Relaxed structures from a DFT study of Al(CH3) adsorbed on Ru(0001)

They can include metastable forms and reference structures, such as a clean host or a free molecule. Learned potentials proposed many of the starting structures, and made any amorphous part.

A slab (AlCH3Ru64), relaxed in rev-vdW-DF2 with the first 32 atoms held:
69
Lattice="10.8425 0 0 -5.4212 9.3898 0 0 0 25" pbc="T T F"
Ru 0 1.565 6
Ru 2.711 1.565 6
Ru 5.421 1.565 6
Ru 8.132 1.565 6
Ru -1.355 3.912 6
Ru 1.355 3.912 6
Ru 4.066 3.912 6
Ru 6.777 3.912 6
Ru -2.711 6.26 6
Ru 0 6.26 6
Ru 2.711 6.26 6
Ru 5.421 6.26 6
Ru -4.066 8.607 6
Ru -1.355 8.607 6
Ru 1.355 8.607 6
Ru 4.066 8.607 6
Ru 1.355 0.783 8.138
Ru 4.066 0.783 8.138
Ru 6.777 0.783 8.138
Ru 9.487 0.783 8.138
Ru 0 3.13 8.138
Ru 2.711 3.13 8.138
Ru 5.421 3.13 8.138
Ru 8.132 3.13 8.138
Ru -1.355 5.477 8.138
Ru 1.355 5.477 8.138
Ru 4.066 5.477 8.138
Ru 6.777 5.477 8.138
Ru -2.711 7.825 8.138
Ru 0 7.825 8.138
Ru 2.711 7.825 8.138
Ru 5.421 7.825 8.138
Ru 0.001 1.562 10.255
Ru 2.722 1.561 10.257
Ru 5.433 1.564 10.278
Ru 8.132 1.565 10.279
Ru -1.35 3.907 10.271
Ru 1.361 3.909 10.27
Ru 4.073 3.908 10.269
Ru 6.783 3.903 10.278
Ru -2.709 6.25 10.256
Ru 0.006 6.257 10.268
Ru 2.717 6.257 10.27
Ru 5.431 6.252 10.257
Ru -4.061 8.604 10.281
Ru -1.346 8.611 10.256
Ru 1.363 8.605 10.271
Ru 4.069 8.608 10.255
Ru 1.356 0.83 12.349
Ru 4.067 0.779 12.338
Ru 6.779 0.775 12.337
Ru 9.494 0.779 12.338
Ru 0.005 3.12 12.333
Ru 2.711 3.122 12.332
Ru 5.42 3.131 12.336
Ru 8.14 3.131 12.337
Ru -1.357 5.484 12.332
Ru 1.355 5.477 12.329
Ru 4.073 5.481 12.332
Ru 6.78 5.479 12.338
Ru -2.664 7.798 12.348
Ru -0.006 7.824 12.332
Ru 2.721 7.826 12.333
Ru 5.381 7.8 12.349
Al -4.057 8.602 14.343
C -4.056 8.607 16.298
H -3.724 7.631 16.684
H -5.067 8.809 16.683
H -3.376 9.383 16.68

A slab (AlCH3Ru64), relaxed in rev-vdW-DF2 with the first 32 atoms held:
69
Lattice="10.8425 0 0 -5.4212 9.3898 0 0 0 25" pbc="T T F"
Ru 0 1.565 6
Ru 2.711 1.565 6
Ru 5.421 1.565 6
Ru 8.132 1.565 6
Ru -1.355 3.912 6
Ru 1.355 3.912 6
Ru 4.066 3.912 6
Ru 6.777 3.912 6
Ru -2.711 6.26 6
Ru 0 6.26 6
Ru 2.711 6.26 6
Ru 5.421 6.26 6
Ru -4.066 8.607 6
Ru -1.355 8.607 6
Ru 1.355 8.607 6
Ru 4.066 8.607 6
Ru 1.355 0.783 8.138
Ru 4.066 0.783 8.138
Ru 6.777 0.783 8.138
Ru 9.487 0.783 8.138
Ru 0 3.13 8.138
Ru 2.711 3.13 8.138
Ru 5.421 3.13 8.138
Ru 8.132 3.13 8.138
Ru -1.355 5.477 8.138
Ru 1.355 5.477 8.138
Ru 4.066 5.477 8.138
Ru 6.777 5.477 8.138
Ru -2.711 7.825 8.138
Ru 0 7.825 8.138
Ru 2.711 7.825 8.138
Ru 5.421 7.825 8.138
Ru 0 6.26 10.249
Ru 0.005 1.56 10.27
Ru 2.716 1.555 10.25
Ru 5.428 1.558 10.27
Ru 8.137 1.562 10.27
Ru -1.352 3.909 10.27
Ru 1.361 3.909 10.263
Ru 4.069 3.911 10.263
Ru 6.786 3.91 10.27
Ru -2.704 6.258 10.276
Ru 2.716 6.256 10.263
Ru 5.433 6.26 10.25
Ru -4.057 8.602 10.273
Ru -1.35 8.602 10.276
Ru 1.36 8.606 10.27
Ru 4.073 8.605 10.27
Ru 1.356 0.783 12.332
Ru 4.071 0.787 12.332
Ru 6.776 0.782 12.333
Ru 9.489 0.781 12.331
Ru 0.008 3.134 12.338
Ru 2.716 3.098 12.348
Ru 5.418 3.132 12.337
Ru 8.133 3.131 12.333
Ru -1.35 5.47 12.332
Ru 1.332 5.491 12.348
Ru 4.096 5.489 12.348
Ru 6.775 5.471 12.332
Ru -2.708 7.823 12.335
Ru 0.01 7.824 12.332
Ru 2.711 7.815 12.338
Ru 5.421 7.824 12.332
Al 2.714 4.693 14.368
C 2.712 4.693 16.322
H 2.217 3.79 16.709
H 3.743 4.716 16.708
H 2.179 5.574 16.709
